Relaxed structures from a DFT study of these cases:
- a 2-atom Ir cluster on bare bixbyite In2O3(111)
- a single Ir adatom on bare bixbyite In2O3(111)
- a 3-atom Ir cluster on bare bixbyite In2O3(111)

They can include metastable forms and reference structures, such as a clean host or a free molecule. Learned potentials proposed many of the starting structures, and made any amorphous part.

A slab (In48Ir2O72), relaxed in PBEsol with the first 40 atoms held:
122
Lattice="14.3236 0 0 -7.1618 12.4046 0 0 0 26.4" pbc="T T F"
O -0.072 6.263 2
O 1.769 9.211 2
O -1.705 9.331 2
O 3.417 6.01 2.369
O -3.668 6.436 2.369
O 0.243 12.359 2.369
O 10.505 0.03 2.508
O 8.788 2.981 2.468
O 1.933 3.287 2.508
O 5.347 3.3 2.468
O 7.343 6.12 2.468
O 9.04 9.083 2.508
In -0.002 8.268 2.784
In 6.966 1.944 2.857
In 9.152 5.06 2.857
In 5.36 5.396 2.857
In -1.804 5.543 2.966
In 3.259 8.071 2.966
In -1.462 11.191 2.966
In 10.611 2.016 3.105
In 3.6 2.203 3.105
In 1.517 5.307 3.093
In 7.267 8.181 3.105
In -3.327 8.433 3.093
In 1.802 11.065 3.093
In 0.326 2.225 3.333
In -5.4 11.005 3.333
In 5.067 11.574 3.333
O 1.904 0.682 3.372
O 12.776 1.308 3.372
O 6.798 10.41 3.372
O 5.116 0.781 3.595
O 11.084 4.04 3.595
O 5.277 7.579 3.595
O -0.347 4.232 3.854
O 3.665 9.989 3.854
O -3.326 10.585 3.854
O 1.596 7.308 4.069
O -1.633 7.364 4.069
O 0.03 10.133 4.069
O 7.224 2.192 4.974
O 5.445 5.044 4.955
O 8.804 5.15 4.97
O 10.518 1.839 5.245
O 3.476 2.374 5.238
O 7.48 8.209 5.23
O 1.929 4.873 5.363
O -3.903 8.28 5.378
O 1.985 11.658 5.388
O 0.299 1.983 5.486
O -5.586 11.129 5.472
O 5.285 11.673 5.471
In 5.581 7.128 5.748
In 2.056 0.814 5.832
In 5.365 1.286 5.77
In 12.565 1.344 5.829
In 10.518 3.997 5.786
In 6.858 10.214 5.838
In 7.152 4.137 5.99
In 0.01 4.151 5.972
In -3.565 10.319 5.988
In 3.578 10.345 5.988
In 1.737 6.92 6.127
In 0.308 10.465 6.126
In 8.735 1.159 6.242
In 3.79 4.276 6.189
In 8.948 6.982 6.193
In -2.056 7.411 6.155
O -0.309 6.265 6.534
O 1.881 9.012 6.494
O -1.551 9.512 6.507
O -1.914 3.392 6.594
O 5.176 9.037 6.593
O -3.231 12.363 6.584
O 3.796 6.444 6.721
O 6.864 0.076 6.765
O 10.807 5.872 6.788
O 5.507 3.12 6.999
O 8.858 3.228 7.035
O 7.048 6.088 6.982
O 1.644 0.873 7.883
O 12.599 0.923 7.918
O 7.133 10.533 7.894
O 0.336 4.064 8.125
O -3.811 10.068 8.118
O 3.495 10.68 8.133
O 3.209 4.194 8.336
O 9.113 7.533 8.313
O 9.114 0.781 8.416
O 1.595 6.977 8.534
O -1.878 7.528 8.597
In 2.105 9.103 8.641
O 0.385 10.276 8.618
In -1.351 2.862 8.735
In -0.265 6.083 8.715
In -1.735 9.63 8.65
In 7.087 0.071 8.9
In 10.491 6.092 8.928
In 3.656 6.245 8.858
In 5.352 9.592 8.879
In -3.803 12.211 8.874
In 1.85 2.691 9.004
In 8.626 9.484 9.012
In 5.139 3.204 9.103
In 7.172 6.39 9.098
In 11.023 0.104 9.155
In 8.819 2.952 9.178
In 7.188 12.346 9.199
O 6.908 2.113 9.511
O 8.666 5.026 9.48
O 5.416 5.285 9.544
O 3.815 8.234 9.482
O -1.856 11.554 9.483
O 3.68 1.8 9.624
O 6.896 8.358 9.671
O 0.154 1.927 9.947
O -5.426 11.319 9.987
O 5.434 11.417 10.007
Ir -2.242 4.741 10.445
Ir 11.066 2.668 10.612
O -0.627 5.473 10.813
O 10.131 1.2 11.068

A slab (In48Ir2O72), relaxed in rev-vdW-DF2 with the first 40 atoms held:
122
Lattice="14.3236 0 0 -7.1618 12.4046 0 0 0 26.4" pbc="T T F"
O -0.072 6.263 2
O 1.769 9.211 2
O -1.705 9.331 2
O 3.417 6.01 2.369
O -3.668 6.436 2.369
O 0.243 12.359 2.369
O 10.505 0.03 2.508
O 8.788 2.981 2.468
O 1.933 3.287 2.508
O 5.347 3.3 2.468
O 7.343 6.12 2.468
O 9.04 9.083 2.508
In -0.002 8.268 2.784
In 6.966 1.944 2.857
In 9.152 5.06 2.857
In 5.36 5.396 2.857
In -1.804 5.543 2.966
In 3.259 8.071 2.966
In -1.462 11.191 2.966
In 10.611 2.016 3.105
In 3.6 2.203 3.105
In 1.517 5.307 3.093
In 7.267 8.181 3.105
In -3.327 8.433 3.093
In 1.802 11.065 3.093
In 0.326 2.225 3.333
In -5.4 11.005 3.333
In 5.067 11.574 3.333
O 1.904 0.682 3.372
O 12.776 1.308 3.372
O 6.798 10.41 3.372
O 5.116 0.781 3.595
O 11.084 4.04 3.595
O 5.277 7.579 3.595
O -0.347 4.232 3.854
O 3.665 9.989 3.854
O -3.326 10.585 3.854
O 1.596 7.308 4.069
O -1.633 7.364 4.069
O 0.03 10.133 4.069
O 7.23 2.19 4.996
O 5.443 5.037 4.974
O 8.802 5.157 4.991
O 7.481 8.207 5.249
O 10.519 1.839 5.265
O 3.475 2.373 5.258
O 1.928 4.87 5.389
O -3.904 8.283 5.402
O 1.987 11.659 5.41
O 0.29 1.983 5.514
O -5.585 11.137 5.498
O 5.291 11.668 5.497
In 5.371 1.28 5.8
In 10.517 4.004 5.813
In 5.576 7.124 5.774
In 2.047 0.826 5.896
In 12.558 1.334 5.891
In 6.87 10.213 5.899
In 7.152 4.136 6.035
In 0.002 4.151 6.003
In -3.564 10.325 6.021
In 3.58 10.339 6.017
In 1.742 6.929 6.145
In 0.299 10.465 6.141
In 3.787 4.268 6.236
In 8.945 6.988 6.24
In -2.051 7.407 6.169
In 8.743 1.158 6.288
O 1.872 9.016 6.544
O -1.924 3.395 6.649
O -0.305 6.273 6.579
O 5.179 9.029 6.642
O -1.548 9.506 6.565
O -3.229 12.369 6.637
O 6.864 0.069 6.827
O 10.816 5.875 6.844
O 3.795 6.444 6.777
O 7.039 6.088 7.045
O 5.509 3.111 7.064
O 8.863 3.236 7.097
O 1.634 0.888 7.96
O 12.583 0.921 7.995
O 7.142 10.532 7.969
O 0.317 4.064 8.182
O -3.815 10.078 8.17
O 3.504 10.674 8.18
O 3.199 4.188 8.391
O 9.114 7.539 8.366
O 9.126 0.785 8.465
O 1.6 6.982 8.598
O -1.882 7.519 8.684
In 2.103 9.107 8.721
In -1.74 9.624 8.734
O 0.383 10.274 8.715
In -1.382 2.871 8.818
In -0.256 6.088 8.789
In 3.649 6.239 8.937
In 7.101 0.062 8.985
In 10.515 6.112 9.007
In 5.36 9.583 8.961
In -3.802 12.221 8.96
In 1.834 2.71 9.11
In 8.642 9.481 9.11
In 11.008 0.081 9.248
In 5.142 3.194 9.188
In 7.173 6.385 9.178
In 8.834 2.951 9.259
In 7.184 12.349 9.299
O 6.917 2.108 9.601
O 8.685 5.03 9.569
O 5.413 5.278 9.639
O 3.819 8.233 9.577
O -1.86 11.556 9.578
O 3.67 1.807 9.742
O 6.906 8.354 9.782
O 0.131 1.939 10.055
O -5.419 11.323 10.097
O 5.432 11.405 10.113
Ir -2.24 4.748 10.566
Ir 11.063 2.666 10.75
O -0.6 5.475 10.898
O 10.115 1.161 11.131

A slab (In48Ir3O72, net moment 1 μB), relaxed in r2SCAN+rVV10 with the first 40 atoms held:
123
Lattice="14.3236 0 0 -7.1618 12.4046 0 0 0 26.4" pbc="T T F"
O -0.072 6.263 2
O 1.769 9.211 2
O -1.705 9.331 2
O 3.417 6.01 2.369
O -3.668 6.436 2.369
O 0.243 12.359 2.369
O 10.505 0.03 2.508
O 8.788 2.981 2.468
O 1.933 3.287 2.508
O 5.347 3.3 2.468
O 7.343 6.12 2.468
O 9.04 9.083 2.508
In -0.002 8.268 2.784
In 6.966 1.944 2.857
In 9.152 5.06 2.857
In 5.36 5.396 2.857
In -1.804 5.543 2.966
In 3.259 8.071 2.966
In -1.462 11.191 2.966
In 10.611 2.016 3.105
In 3.6 2.203 3.105
In 1.517 5.307 3.093
In 7.267 8.181 3.105
In -3.327 8.433 3.093
In 1.802 11.065 3.093
In 0.326 2.225 3.333
In -5.4 11.005 3.333
In 5.067 11.574 3.333
O 1.904 0.682 3.372
O 12.776 1.308 3.372
O 6.798 10.41 3.372
O 5.116 0.781 3.595
O 11.084 4.04 3.595
O 5.277 7.579 3.595
O -0.347 4.232 3.854
O 3.665 9.989 3.854
O -3.326 10.585 3.854
O 1.596 7.308 4.069
O -1.633 7.364 4.069
O 0.03 10.133 4.069
O 7.229 2.209 4.944
O 5.458 5.062 4.98
O 8.798 5.168 4.974
O 10.536 1.82 5.23
O 3.485 2.387 5.226
O 7.466 8.163 5.251
O 1.988 11.639 5.343
O 1.94 4.883 5.366
O -3.94 8.294 5.366
O 0.314 2.003 5.455
O -5.602 11.136 5.475
O 5.311 11.664 5.48
In 5.363 1.277 5.736
In 2.048 0.833 5.807
In 12.596 1.363 5.819
In 10.532 3.997 5.764
In 5.582 7.111 5.801
In 6.874 10.19 5.865
In 0.009 4.145 5.971
In 7.168 4.123 5.985
In -3.587 10.33 5.966
In 3.581 10.335 5.97
In 1.721 6.938 6.117
In -2.066 7.448 6.107
In 0.306 10.451 6.109
In 8.732 1.138 6.165
In 3.8 4.271 6.186
In 8.952 6.984 6.227
O -0.332 6.285 6.462
O 1.898 9.015 6.519
O -1.585 9.527 6.457
O -1.925 3.418 6.584
O 5.182 9.029 6.594
O -3.251 12.376 6.564
O 6.845 0.07 6.678
O 10.832 5.9 6.727
O 3.774 6.439 6.777
O 5.536 3.074 6.99
O 8.872 3.206 6.981
O 7.066 6.021 7.087
O 1.632 0.946 7.84
O 12.774 0.97 7.856
O 7.217 10.364 7.956
O 0.394 4.084 8.086
O -3.81 10.086 8.085
O 3.532 10.672 8.093
O 9.118 0.648 8.278
O 3.314 4.125 8.321
O 9.14 7.508 8.391
O 1.472 7.041 8.501
O 0.311 10.3 8.453
In -0.357 6.06 8.599
O -1.93 7.601 8.573
In -1.769 9.679 8.601
In 2.039 9.201 8.694
In 7.122 0.014 8.813
In -1.505 2.98 8.845
In 5.376 9.723 8.837
In -3.803 12.264 8.811
In 3.4 6.14 8.874
In 10.755 6.098 8.855
In 11.099 0.221 8.972
In 1.804 2.73 8.988
In 8.996 2.812 9.077
In 5.198 2.929 9.077
In 0.051 0.057 9.181
In 7.505 6.173 9.16
In 8.791 9.541 9.151
O 9.126 4.891 9.448
O -1.914 4.989 9.44
O -1.868 11.604 9.407
O 7.062 1.996 9.466
O 10.939 2.256 9.572
O 3.616 1.781 9.653
O 0.076 2.059 9.947
O -5.397 11.492 9.926
O 5.453 11.567 9.927
O 6.07 4.579 9.975
Ir 3.968 8.16 10.437
Ir 6.494 8.042 10.716
Ir 5.184 6.028 10.829
O 2.526 9.256 10.793
O 8.114 8.837 11.022

A slab (In48Ir3O72, net moment 1 μB), relaxed in r2SCAN+rVV10 with the first 40 atoms held:
123
Lattice="14.3236 0 0 -7.1618 12.4046 0 0 0 26.4" pbc="T T F"
O -0.072 6.263 2
O 1.769 9.211 2
O -1.705 9.331 2
O 3.417 6.01 2.369
O -3.668 6.436 2.369
O 0.243 12.359 2.369
O 10.505 0.03 2.508
O 8.788 2.981 2.468
O 1.933 3.287 2.508
O 5.347 3.3 2.468
O 7.343 6.12 2.468
O 9.04 9.083 2.508
In -0.002 8.268 2.784
In 6.966 1.944 2.857
In 9.152 5.06 2.857
In 5.36 5.396 2.857
In -1.804 5.543 2.966
In 3.259 8.071 2.966
In -1.462 11.191 2.966
In 10.611 2.016 3.105
In 3.6 2.203 3.105
In 1.517 5.307 3.093
In 7.267 8.181 3.105
In -3.327 8.433 3.093
In 1.802 11.065 3.093
In 0.326 2.225 3.333
In -5.4 11.005 3.333
In 5.067 11.574 3.333
O 1.904 0.682 3.372
O 12.776 1.308 3.372
O 6.798 10.41 3.372
O 5.116 0.781 3.595
O 11.084 4.04 3.595
O 5.277 7.579 3.595
O -0.347 4.232 3.854
O 3.665 9.989 3.854
O -3.326 10.585 3.854
O 1.596 7.308 4.069
O -1.633 7.364 4.069
O 0.03 10.133 4.069
O 7.223 2.194 4.968
O 5.47 5.044 4.954
O 8.803 5.142 4.976
O 10.504 1.843 5.243
O 3.463 2.369 5.231
O 7.479 8.184 5.232
O 1.925 4.857 5.355
O -3.908 8.287 5.36
O 1.989 11.654 5.369
O 0.274 1.973 5.488
O -5.589 11.131 5.455
O 5.275 11.691 5.484
In 2.037 0.815 5.823
In 5.352 1.277 5.761
In 10.524 4.006 5.785
In 5.609 7.108 5.761
In 6.855 10.215 5.806
In 12.541 1.356 5.876
In -0.007 4.14 5.974
In 7.147 4.132 5.997
In -3.583 10.323 5.97
In 3.574 10.329 5.963
In 1.744 6.902 6.115
In -2.014 7.444 6.109
In 0.317 10.453 6.106
In 8.724 1.147 6.197
In 3.786 4.269 6.17
In 8.956 6.974 6.186
O -0.3 6.255 6.525
O 1.875 8.998 6.463
O -1.558 9.547 6.468
O -1.935 3.404 6.597
O 5.18 9.029 6.559
O -3.248 12.366 6.587
O 6.856 0.057 6.725
O 10.858 5.91 6.725
O 3.813 6.433 6.69
O 5.495 3.105 6.978
O 8.842 3.221 7.041
O 7.087 6.049 7.058
O 7.145 10.565 7.832
O 1.599 0.871 7.859
O 12.452 1.02 7.99
O 0.311 4.028 8.111
O -3.832 10.041 8.085
O 3.462 10.636 8.086
O 3.186 4.19 8.307
O 9.101 7.51 8.292
O 9.094 0.736 8.391
O 1.623 6.957 8.469
O -1.816 7.591 8.487
In 2.097 9.063 8.61
In -1.755 9.668 8.604
O 0.379 10.255 8.588
In -0.22 6.056 8.707
In -1.438 2.906 8.842
In 3.684 6.224 8.824
In -3.554 6.356 8.819
In 5.353 9.564 8.799
In -3.84 12.215 8.849
In 7.051 0.008 8.85
In 1.795 2.69 8.976
In 8.607 9.491 8.973
In 8.747 2.753 9.116
In 5.09 3.182 9.074
In 3.842 12.39 9.149
In 7.217 6.414 9.198
In 7.171 12.339 9.192
O 6.815 2.02 9.433
O 3.825 8.209 9.423
O -1.898 11.551 9.45
O 5.456 5.249 9.459
O 3.624 1.797 9.584
O 6.885 8.398 9.579
O 0.102 1.911 9.928
O -5.434 11.318 9.949
O 5.469 11.336 9.932
Ir -2.294 4.747 10.445
Ir 9.44 4.833 10.503
O -0.668 5.641 10.713
O 10.633 1.007 10.938
Ir 10.678 2.816 11.038
O 8.163 5.986 11.093

A slab (In48Ir3O72, net moment 0.5 μB), relaxed in PBEsol with the first 40 atoms held:
123
Lattice="14.3236 0 0 -7.1618 12.4046 0 0 0 26.4" pbc="T T F"
O -0.072 6.263 2
O 1.769 9.211 2
O -1.705 9.331 2
O 3.417 6.01 2.369
O -3.668 6.436 2.369
O 0.243 12.359 2.369
O 10.505 0.03 2.508
O 8.788 2.981 2.468
O 1.933 3.287 2.508
O 5.347 3.3 2.468
O 7.343 6.12 2.468
O 9.04 9.083 2.508
In -0.002 8.268 2.784
In 6.966 1.944 2.857
In 9.152 5.06 2.857
In 5.36 5.396 2.857
In -1.804 5.543 2.966
In 3.259 8.071 2.966
In -1.462 11.191 2.966
In 10.611 2.016 3.105
In 3.6 2.203 3.105
In 1.517 5.307 3.093
In 7.267 8.181 3.105
In -3.327 8.433 3.093
In 1.802 11.065 3.093
In 0.326 2.225 3.333
In -5.4 11.005 3.333
In 5.067 11.574 3.333
O 1.904 0.682 3.372
O 12.776 1.308 3.372
O 6.798 10.41 3.372
O 5.116 0.781 3.595
O 11.084 4.04 3.595
O 5.277 7.579 3.595
O -0.347 4.232 3.854
O 3.665 9.989 3.854
O -3.326 10.585 3.854
O 1.596 7.308 4.069
O -1.633 7.364 4.069
O 0.03 10.133 4.069
O 7.221 2.19 4.983
O 5.468 5.048 4.969
O 8.809 5.139 4.994
O 3.467 2.368 5.242
O 7.478 8.183 5.242
O 10.504 1.85 5.256
O 1.924 4.861 5.377
O -3.906 8.285 5.383
O 1.989 11.651 5.39
O 0.272 1.98 5.5
O -5.587 11.133 5.467
O 5.275 11.688 5.494
In 2.037 0.818 5.837
In 5.352 1.276 5.768
In 10.524 4.006 5.791
In 5.606 7.109 5.765
In 6.857 10.214 5.821
In 12.541 1.354 5.881
In -0.006 4.144 5.984
In 7.147 4.13 6.01
In -3.582 10.325 5.983
In 3.577 10.325 5.974
In 1.75 6.907 6.123
In -2.016 7.441 6.113
In 0.315 10.454 6.114
In 8.723 1.146 6.218
In 3.788 4.268 6.192
In 8.953 6.974 6.207
O 1.873 9 6.494
O -1.557 9.539 6.498
O -1.932 3.405 6.625
O -0.297 6.264 6.55
O 5.183 9.028 6.584
O -3.248 12.365 6.612
O 3.813 6.432 6.719
O 6.859 0.058 6.756
O 10.859 5.91 6.757
O 5.495 3.104 7.004
O 8.841 3.215 7.071
O 7.089 6.052 7.078
O 1.602 0.875 7.887
O 7.14 10.558 7.864
O 12.453 1.019 8.013
O 0.309 4.047 8.148
O -3.832 10.038 8.113
O 3.471 10.634 8.113
O 9.09 7.493 8.343
O 9.096 0.736 8.445
O 3.195 4.193 8.351
O 1.629 6.961 8.521
O -1.814 7.58 8.544
In 2.098 9.069 8.643
In -1.753 9.665 8.634
O 0.374 10.254 8.637
In -0.216 6.073 8.728
In -1.423 2.904 8.845
In -3.552 6.349 8.847
In 5.356 9.564 8.834
In 7.039 0.003 8.885
In 3.697 6.232 8.857
In -3.837 12.217 8.879
In 1.802 2.689 9.011
In 8.609 9.496 9.009
In 8.729 2.746 9.144
In 5.088 3.182 9.102
In 7.213 6.427 9.217
In 7.173 12.34 9.223
In 3.845 12.392 9.177
O 6.808 2.014 9.497
O 5.466 5.254 9.516
O 3.826 8.216 9.48
O -1.905 11.542 9.511
O 3.622 1.797 9.645
O 6.893 8.405 9.654
O 0.1 1.919 9.966
O -5.433 11.322 9.993
O 5.466 11.344 9.98
Ir -2.312 4.716 10.487
Ir 9.439 4.822 10.538
O -0.717 5.606 10.754
O 10.643 1.028 10.991
Ir 10.662 2.824 11.111
O 8.185 5.962 11.147

A slab (In48Ir3O72, net moment 0.5 μB), relaxed in rev-vdW-DF2 with the first 40 atoms held:
123
Lattice="14.3236 0 0 -7.1618 12.4046 0 0 0 26.4" pbc="T T F"
O -0.072 6.263 2
O 1.769 9.211 2
O -1.705 9.331 2
O 3.417 6.01 2.369
O -3.668 6.436 2.369
O 0.243 12.359 2.369
O 10.505 0.03 2.508
O 8.788 2.981 2.468
O 1.933 3.287 2.508
O 5.347 3.3 2.468
O 7.343 6.12 2.468
O 9.04 9.083 2.508
In -0.002 8.268 2.784
In 6.966 1.944 2.857
In 9.152 5.06 2.857
In 5.36 5.396 2.857
In -1.804 5.543 2.966
In 3.259 8.071 2.966
In -1.462 11.191 2.966
In 10.611 2.016 3.105
In 3.6 2.203 3.105
In 1.517 5.307 3.093
In 7.267 8.181 3.105
In -3.327 8.433 3.093
In 1.802 11.065 3.093
In 0.326 2.225 3.333
In -5.4 11.005 3.333
In 5.067 11.574 3.333
O 1.904 0.682 3.372
O 12.776 1.308 3.372
O 6.798 10.41 3.372
O 5.116 0.781 3.595
O 11.084 4.04 3.595
O 5.277 7.579 3.595
O -0.347 4.232 3.854
O 3.665 9.989 3.854
O -3.326 10.585 3.854
O 1.596 7.308 4.069
O -1.633 7.364 4.069
O 0.03 10.133 4.069
O 7.228 2.186 5.006
O 5.462 5.041 4.988
O 8.806 5.148 5.014
O 10.505 1.85 5.276
O 3.467 2.365 5.263
O 7.479 8.184 5.264
O 1.927 4.861 5.399
O -3.908 8.283 5.412
O 1.989 11.655 5.411
O 0.266 1.977 5.526
O -5.585 11.14 5.492
O 5.281 11.683 5.519
In 5.358 1.269 5.798
In 10.525 4.013 5.813
In 5.599 7.108 5.792
In 2.031 0.828 5.899
In 12.535 1.343 5.938
In 6.869 10.216 5.881
In -0.007 4.146 6.01
In 7.145 4.131 6.05
In -3.579 10.327 6.015
In 3.577 10.324 6.005
In 1.755 6.918 6.142
In -2.014 7.431 6.133
In 0.303 10.455 6.127
In 3.785 4.261 6.24
In 8.732 1.147 6.269
In 8.949 6.979 6.262
O 1.863 9.008 6.546
O -0.292 6.27 6.59
O 5.182 9.024 6.633
O -1.554 9.529 6.557
O -1.936 3.409 6.667
O -3.243 12.367 6.664
O 6.863 0.053 6.823
O 10.861 5.905 6.822
O 3.812 6.434 6.777
O 5.499 3.094 7.067
O 8.848 3.229 7.129
O 7.077 6.053 7.138
O 7.15 10.561 7.938
O 1.596 0.889 7.963
O 12.44 1.015 8.085
O 0.301 4.046 8.195
O -3.838 10.039 8.164
O 3.479 10.643 8.162
O 3.191 4.188 8.407
O 9.091 7.478 8.416
O 9.108 0.751 8.507
O 1.634 6.967 8.584
O -1.814 7.561 8.631
In 2.096 9.08 8.725
In -1.758 9.65 8.721
O 0.37 10.251 8.744
In -0.206 6.075 8.8
In -1.44 2.915 8.903
In 3.69 6.231 8.936
In -3.552 6.314 8.938
In 5.359 9.566 8.908
In -3.836 12.223 8.962
In -0.112 12.401 8.975
In 1.792 2.707 9.115
In 8.622 9.488 9.107
In 8.738 2.768 9.218
In 5.091 3.174 9.185
In 7.21 6.425 9.299
In 7.17 12.344 9.324
In 3.83 12.389 9.281
O 6.817 2.014 9.59
O 5.464 5.25 9.609
O 3.829 8.221 9.574
O -1.911 11.539 9.601
O 3.615 1.802 9.76
O 6.892 8.408 9.755
O 0.079 1.934 10.07
O -5.427 11.324 10.1
O 5.459 11.34 10.088
Ir -2.321 4.673 10.613
Ir 9.414 4.821 10.675
O -0.697 5.559 10.827
O 10.59 1.001 11.123
Ir 10.616 2.805 11.284
O 8.179 6.005 11.267
